Relaxed structures: C2/c SrGeO3(10-1) on R-3c AlF3(01-12)

1 cell of SrGeO3(10-1) on 4 of AlF3(01-12), with [010] along [20-2-1]; the film is strained by +3.5% and −4.8% in the plane and +1.3% along its normal. The learned potential PET-MAD placed the film on the substrate, for up to three pairs of terminations. DFT then relaxed up to 6 Å on each side of the interface, with the rest of the substrate held and the rest of the film rigid, and the same atoms of each slab alone.

The interface (48 Al, 144 F, 24 Ge, 72 O and 24 Sr atoms), relaxed in r2SCAN+rVV10:
312
Lattice="4.7951 4.9969 0 -9.5902 9.9938 0 0 0 56" pbc="T T F"
F -0.484 1.122 7.518
F -5.279 6.119 7.518
F -0.484 6.118 7.518
F -5.279 11.115 7.518
F -3.69 4.502 8.844
F 1.105 4.502 8.844
F -8.485 9.499 8.844
F -3.69 9.499 8.844
F 1.519 2.048 8.899
F -3.277 7.045 8.899
F 1.519 7.045 8.899
F -3.277 12.041 8.899
Al 0.034 0.986 9.099
Al -4.761 5.983 9.099
Al 0.034 5.983 9.099
Al -4.761 10.98 9.099
Al -2.402 3.463 9.448
Al 2.393 3.463 9.448
Al -7.197 8.46 9.448
Al -2.402 8.46 9.448
F -0.945 2.482 9.61
F -1.369 4.879 9.561
F 3.426 4.879 9.561
F -5.74 7.479 9.61
F -0.945 7.479 9.61
F -6.164 9.876 9.561
F -1.369 9.876 9.561
F -5.74 12.476 9.61
F 0.468 0.884 10.953
F -4.327 5.881 10.953
F 0.468 5.881 10.953
F -4.327 10.877 10.953
F -2.943 3.39 11.092
F 1.852 3.39 11.092
F -7.738 8.387 11.092
F -2.943 8.387 11.092
F -1.443 1.811 12.394
F -0.96 4.304 12.391
F 3.835 4.304 12.391
F -6.238 6.808 12.394
F -1.443 6.808 12.394
F -5.755 9.301 12.391
F -0.96 9.301 12.391
F -6.238 11.805 12.394
Al 0.007 0.793 12.713
Al -4.788 5.79 12.713
Al 0.007 5.79 12.713
Al -4.788 10.787 12.713
Al -2.393 3.288 12.792
Al 2.402 3.288 12.792
Al -7.188 8.285 12.792
Al -2.393 8.285 12.792
F 0.956 2.273 13.11
F -3.354 4.771 13.11
F 1.441 4.771 13.11
F -3.839 7.269 13.11
F 0.956 7.269 13.11
F -8.149 9.768 13.11
F -3.354 9.768 13.11
F -3.839 12.266 13.11
F -0.485 0.692 14.489
F -1.913 3.191 14.489
F 2.882 3.191 14.489
F -5.28 5.689 14.489
F -0.485 5.689 14.489
F -6.708 8.187 14.489
F -1.913 8.187 14.489
F -5.28 10.686 14.489
F 1.441 1.61 15.868
F -3.839 4.108 15.868
F 0.956 4.108 15.868
F -3.354 6.607 15.868
F 1.441 6.607 15.868
F -8.634 9.105 15.868
F -3.839 9.105 15.868
F -3.354 11.604 15.868
Al 0 0.593 16.218
Al -2.398 3.092 16.218
Al 2.398 3.092 16.218
Al -4.795 5.59 16.218
Al 0 5.59 16.218
Al -7.193 8.088 16.218
Al -2.398 8.088 16.218
Al -4.795 10.587 16.218
F -0.957 2.075 16.567
F -1.441 4.573 16.567
F 3.354 4.573 16.567
F -5.752 7.072 16.567
F -0.957 7.072 16.567
F -6.236 9.57 16.567
F -1.441 9.57 16.567
F -5.752 12.069 16.567
F 1.913 2.993 17.946
F -4.311 5.491 17.946
F 0.484 5.491 17.946
F -2.882 7.99 17.946
F 1.913 7.99 17.946
F -9.106 10.488 17.946
F -4.311 10.488 17.946
F -2.882 12.987 17.946
F -0.957 3.911 19.326
F -1.441 6.409 19.326
F 3.354 6.409 19.326
F -5.752 8.908 19.326
F -0.957 8.908 19.326
F -6.236 11.406 19.326
F -1.441 11.406 19.326
F -5.752 13.905 19.326
Al 0 0.395 19.675
Al -2.398 2.894 19.675
Al 2.398 2.894 19.675
Al -4.795 5.392 19.675
Al 0 5.392 19.675
Al -7.193 7.891 19.675
Al -2.398 7.891 19.675
Al -4.795 10.389 19.675
F 0.956 1.877 20.024
F -3.354 4.376 20.024
F 1.441 4.376 20.024
F -3.839 6.874 20.024
F 0.956 6.874 20.024
F -8.149 9.373 20.024
F -3.354 9.373 20.024
F -3.839 11.871 20.024
F -1.913 2.795 21.403
F -0.485 5.293 21.403
F 4.311 5.293 21.403
F -6.708 7.792 21.403
F -1.913 7.792 21.403
F -5.28 10.29 21.403
F -0.485 10.29 21.403
F -6.708 12.789 21.403
F 1.45 6.228 22.746
F -3.828 8.693 22.743
F -3.339 11.223 22.714
F 0.948 3.679 22.755
F -3.341 6.204 22.794
F 0.97 8.715 22.813
F -8.149 11.175 22.819
F -3.843 13.718 22.794
Al 0.03 5.187 23.08
Al -7.194 7.71 23.119
Al -2.385 7.682 23.145
Al -4.764 10.191 23.068
Al -0.021 0.186 23.197
Al -2.389 2.704 23.152
Al 2.385 2.664 23.164
Al -4.794 5.203 23.158
F -0.958 1.689 23.502
F -1.398 4.175 23.529
F 3.314 4.16 23.485
F -5.761 6.692 23.482
F -0.929 6.657 23.491
F -6.203 9.182 23.492
F -1.444 9.176 23.462
F -5.742 11.648 23.496
F -4.102 10.105 24.74
F 0.676 5.085 24.775
F -2.951 12.615 24.844
F 1.861 2.52 24.917
F -4.319 5.132 24.883
F -2.873 7.59 24.881
F 1.923 7.591 24.913
F -9.208 10.089 24.952
F -5.722 8.544 26.118
F -6.194 10.87 26.071
F -1.482 11.059 26.112
F -5.881 13.459 26.144
F -1.319 5.96 26.208
F -0.993 8.583 26.159
F -0.915 3.563 26.267
F 3.296 6.044 26.291
Al -4.707 9.966 26.333
Al 0.127 4.968 26.39
Al -7.18 7.523 26.527
Al -2.333 7.491 26.638
Al -2.362 2.544 26.666
Al -0.072 10.063 26.664
Al -7.173 12.311 26.679
Al 4.581 4.91 26.804
F -3.456 3.927 26.935
F -3.775 6.484 26.902
F -8.319 8.862 27.003
F -3.467 8.948 27.048
F -3.866 11.384 27.012
F 0.952 1.328 27.075
F 1.364 3.879 27.073
F 0.944 6.386 27.089
F -1.653 7.361 28.194
F -6.634 7.571 28.15
F -6.329 12.012 28.177
F -1.969 2.628 28.36
O -0.535 9.991 28.382
O 3.895 4.606 28.469
Sr 0.546 7.681 29.51
Sr -3.896 12.867 29.57
Ge 2.661 4.264 29.683
O 1.45 2.916 29.82
Ge -5.341 5.97 29.811
O -3.969 7.092 29.872
O -7.699 9.94 30.104
O 1.611 5.52 30.216
O -1.131 6.557 30.648
O -1.835 11.835 30.56
Ge 1.317 1.403 30.808
O -0.274 9.623 30.981
O -5.814 13.828 31.028
Sr -0.599 4.174 31.063
Ge -2.664 7.145 31.103
Sr -5.502 9.172 31.152
O -0.153 1.733 31.656
O -2.911 3.167 31.837
O -4.45 11.569 31.785
O -3.104 8.592 31.942
O -7.142 11.478 32.224
Ge -5.752 12.575 32.319
Ge -3.938 4.448 32.364
O -2.974 5.927 32.385
Sr 2.601 5.892 32.639
Sr -2.281 10.707 32.736
O 0.281 4.633 33.265
O -5.932 8.173 33.258
O -0.08 9.707 33.781
O -6.091 13.447 33.762
Sr 1.144 2.212 34.343
Sr -3.646 7.282 34.338
Ge -0.158 5.519 34.683
Ge -6.808 8.553 34.679
O 1.142 6.75 34.824
O -3.196 12.206 34.812
O -0.97 1.368 34.993
O -2.847 9.496 34.977
O -1.533 6.396 35.202
O -7.7 9.932 35.18
O 0.061 4.282 35.969
Ge 2.506 6.788 35.995
O -5.599 8.336 35.993
Sr -0.373 8.81 35.983
Ge -3.253 10.83 35.971
Sr -5.168 13.809 35.983
O 2.162 2.688 36.783
O -4.011 6.218 36.761
O -2.692 3.126 36.988
O -4.571 11.255 36.974
O -1.891 10.872 37.143
O 2.451 5.411 37.152
Ge 1.269 4.066 37.285
Ge -5.381 7.101 37.283
Sr -1.894 5.342 37.625
Sr -6.684 10.41 37.62
O -0.78 7.78 38.162
O -4.167 14.289 38.16
O 0.426 4.431 38.739
O -5.778 7.92 38.742
Sr 1.539 6.876 39.275
Sr -3.262 11.8 39.279
Ge -1.623 8.147 39.616
Ge -9.359 10.11 39.619
O -2.806 6.803 39.749
O -8.059 11.341 39.761
O -2.457 4.094 39.914
O -5.375 10.956 39.93
O 3.652 5.991 40.139
O -2.515 9.527 40.117
Sr 0.016 3.407 40.919
Ge -2.864 5.427 40.908
O -0.415 7.93 40.93
Sr -4.779 8.406 40.919
Ge -6.694 11.38 40.931
O -4.345 13.87 40.906
O 1.173 5.812 41.698
O -2.244 12.276 41.719
O 2.493 2.721 41.925
O -4.181 5.853 41.91
O -1.501 5.469 42.08
O -6.749 10.002 42.089
Ge -0.197 6.696 42.22
Ge -7.932 8.657 42.221
Sr 3.29 4.936 42.562
Sr -1.499 10.004 42.557
O -0.406 2.372 43.059
O -3.825 8.826 43.078
O -0.618 7.544 43.656
O -3.978 14.048 43.67
Sr -2.921 6.353 44.248
Sr -7.644 11.465 44.243
Ge -1.222 2.683 44.539
O 2.422 6.322 44.623
Ge -4.161 9.636 44.555
O -2.834 10.82 44.64
O 2.735 3.629 44.914
O -4.982 5.487 44.987
O -2.138 4.034 45.132
O -5.488 10.572 45.161
O 0.049 2.416 45.759
Sr 0.324 7.916 45.787
O -3.922 8.339 45.757
Sr -4.397 13.02 45.761
Ge 2.38 5.017 45.877
Ge -1.575 10.852 45.94
O 0.986 5.568 46.705
O -6.932 7.265 46.745
O -1.895 6.717 46.788
O 3.822 4.968 46.916
O -7.951 10.416 46.889
O -1.546 9.386 46.961
Ge 0.191 1.312 47.234
Ge -2.813 8.132 47.219
Sr -0.916 4.457 47.351
Sr -5.876 9.238 47.38
O -0.228 2.401 48.454
O -3.885 8.417 48.488

The strained slab of C2/c SrGeO3(10-1) alone (24 Ge, 72 O and 24 Sr atoms), relaxed in r2SCAN+rVV10:
120
Lattice="4.7951 4.9969 0 -9.5902 9.9938 0 0 0 33.6" pbc="T T F"
O 3.531 3.812 6.765
O -0.12 9.814 6.805
Sr 0.589 7.756 7.891
Sr -4.071 12.96 7.867
Ge 2.463 4.087 8.04
Ge -5.33 5.913 8.023
O 1.208 2.815 8.283
O -4.147 7.241 8.331
O -1.976 11.808 8.384
O 1.543 5.495 8.494
O -7.823 9.934 8.527
O -1.309 6.671 8.577
Ge 1.22 1.363 9.322
Ge -2.719 7.207 9.389
O 3.571 3.875 9.5
Sr -0.67 4.304 9.468
Sr -5.546 9.19 9.484
O -0.395 9.814 9.503
O -3.008 3.185 10.127
O -4.452 11.636 10.092
O -0.163 1.752 10.279
O -3.094 8.59 10.357
O -2.764 5.89 10.632
O -7.103 11.389 10.614
Ge -3.922 4.538 10.721
Ge -5.777 12.575 10.704
Sr 2.571 5.863 11.006
Sr -2.289 10.752 11.013
O 0.274 4.67 11.598
O -5.959 8.161 11.581
O 0.053 9.857 12.199
O -6.119 13.389 12.179
Sr 1.15 2.215 12.694
Sr -3.64 7.285 12.69
Ge -0.152 5.522 13.034
Ge -6.802 8.556 13.031
O 1.148 6.753 13.175
O -3.19 12.209 13.164
O -0.964 1.371 13.345
O -2.841 9.499 13.329
O -7.694 9.936 13.532
O -1.527 6.4 13.553
O 0.067 4.285 14.321
Ge 2.512 6.791 14.346
O -5.594 8.339 14.345
Sr -0.368 8.813 14.334
Ge -3.247 10.833 14.322
Sr -5.162 13.812 14.334
O 2.168 2.691 15.134
O -4.006 6.221 15.113
O -2.686 3.13 15.339
O -4.565 11.258 15.325
O 2.457 5.414 15.503
O -1.885 10.875 15.494
Ge 1.275 4.069 15.636
Ge -5.376 7.104 15.634
Sr -1.889 5.345 15.977
Sr -6.678 10.413 15.972
O -0.775 7.783 16.514
O -4.161 14.292 16.511
O 0.432 4.434 17.09
O -5.772 7.923 17.093
Sr 1.544 6.879 17.627
Sr -3.256 11.803 17.631
Ge -1.618 8.15 17.968
Ge -9.353 10.113 17.971
O -2.801 6.807 18.1
O -8.053 11.344 18.112
O -2.452 4.097 18.265
O -5.37 10.959 18.281
O 3.657 5.994 18.49
O -2.51 9.53 18.468
Sr 0.022 3.41 19.27
Ge -2.858 5.43 19.259
O -0.409 7.933 19.281
Sr -4.773 8.41 19.271
Ge -6.689 11.383 19.283
O -4.339 13.873 19.258
O 1.179 5.815 20.049
O -2.238 12.279 20.071
O 2.498 2.724 20.276
O -4.176 5.856 20.262
O -1.496 5.472 20.431
O -6.744 10.005 20.44
Ge -0.191 6.699 20.571
Ge -7.926 8.66 20.573
Sr 3.296 4.939 20.913
Sr -1.494 10.007 20.909
O -0.4 2.376 21.41
O -3.82 8.829 21.429
O -0.612 7.547 22.007
O -3.972 14.051 22.021
Sr -2.915 6.356 22.599
Sr -7.638 11.468 22.594
Ge -1.216 2.686 22.89
Ge -4.155 9.639 22.906
O 2.428 6.325 22.974
O -2.829 10.823 22.991
O 2.741 3.632 23.265
O -4.976 5.49 23.338
O -2.133 4.037 23.484
O -5.482 10.575 23.512
O 0.055 2.419 24.111
Sr 0.33 7.92 24.138
O -3.916 8.342 24.109
Sr -4.392 13.023 24.112
Ge 2.385 5.021 24.228
Ge -1.569 10.855 24.291
O 0.991 5.571 25.056
O -1.89 6.72 25.14
O -6.926 7.268 25.096
O -7.946 10.419 25.24
O 3.828 4.971 25.267
O -1.54 9.389 25.312
Ge 0.197 1.315 25.585
Ge -2.808 8.135 25.57
Sr -0.911 4.461 25.702
Sr -5.87 9.241 25.732
O -0.222 2.404 26.805
O -3.879 8.42 26.84
